Relaxed structures from a DFT study of gaseous RuCpMe(CO)2; name: dicarbonyl(cyclopentadienyl)(methyl)ruthenium

They can include metastable forms and fragments. An ion may have rearranged or come apart. Learned potentials proposed many of the starting structures.

The neutral form of RuCpMe(CO)2 (8 C, 8 H, 2 O and 1 Ru atoms, singlet), relaxed in ωB97X-D3(BJ):
19
pbc="F F F"
Ru 0.386 -0.354 -0.004
C -0.541 1.27 -1.249
C 0.831 1.624 -0.99
C 0.989 1.779 0.409
C -0.284 1.523 1.033
C -1.219 1.234 0.002
H -0.991 1.106 -2.227
H 1.609 1.755 -1.742
H 1.91 2.052 0.923
H -0.502 1.586 2.099
H -2.268 0.979 0.149
C -1.17 -1.76 0.32
H -1.695 -1.512 1.256
H -0.832 -2.805 0.396
H -1.892 -1.703 -0.509
C 1.32 -1.237 1.345
O 1.884 -1.765 2.193
C 1.038 -1.529 -1.296
O 1.425 -2.242 -2.107

The cation of RuCpMe(CO)2 (8 C, 8 H, 2 O and 1 Ru atoms, charge +1, doublet), relaxed in ωB97X-D3(BJ):
19
pbc="F F F"
Ru 0.561 -0.308 -0.029
C -0.525 1.214 -1.244
C 0.808 1.67 -0.992
C 0.964 1.821 0.422
C -0.273 1.458 1.045
C -1.191 1.107 0.012
H -0.966 1.02 -2.222
H 1.57 1.863 -1.748
H 1.867 2.148 0.938
H -0.488 1.484 2.113
H -2.224 0.796 0.159
C -1.087 -1.645 0.298
H -1.592 -1.387 1.237
H -0.71 -2.674 0.368
H -1.789 -1.579 -0.542
C 1.294 -1.273 1.504
O 1.673 -1.808 2.423
C 0.962 -1.591 -1.448
O 1.145 -2.316 -2.293

The anion of RuCpMe(CO)2 (8 C, 8 H, 2 O and 1 Ru atoms, charge -1, doublet), relaxed in ωB97X-D3(BJ):
19
pbc="F F F"
Ru 0.377 -0.386 0.122
C -0.588 1.169 -1.408
C 0.793 1.488 -1.294
C 1.051 1.867 0.054
C -0.193 1.847 0.766
C -1.188 1.381 -0.125
H -1.094 0.809 -2.302
H 1.538 1.391 -2.083
H 2.015 2.175 0.458
H -0.334 2.084 1.821
H -2.234 1.202 0.125
C -1.192 -1.757 0.482
H -1.749 -1.498 1.403
H -0.863 -2.806 0.578
H -1.905 -1.717 -0.363
C 1.219 -1.102 1.55
O 1.738 -1.593 2.474
C 1.087 -1.729 -1.082
O 1.52 -2.827 -1.176
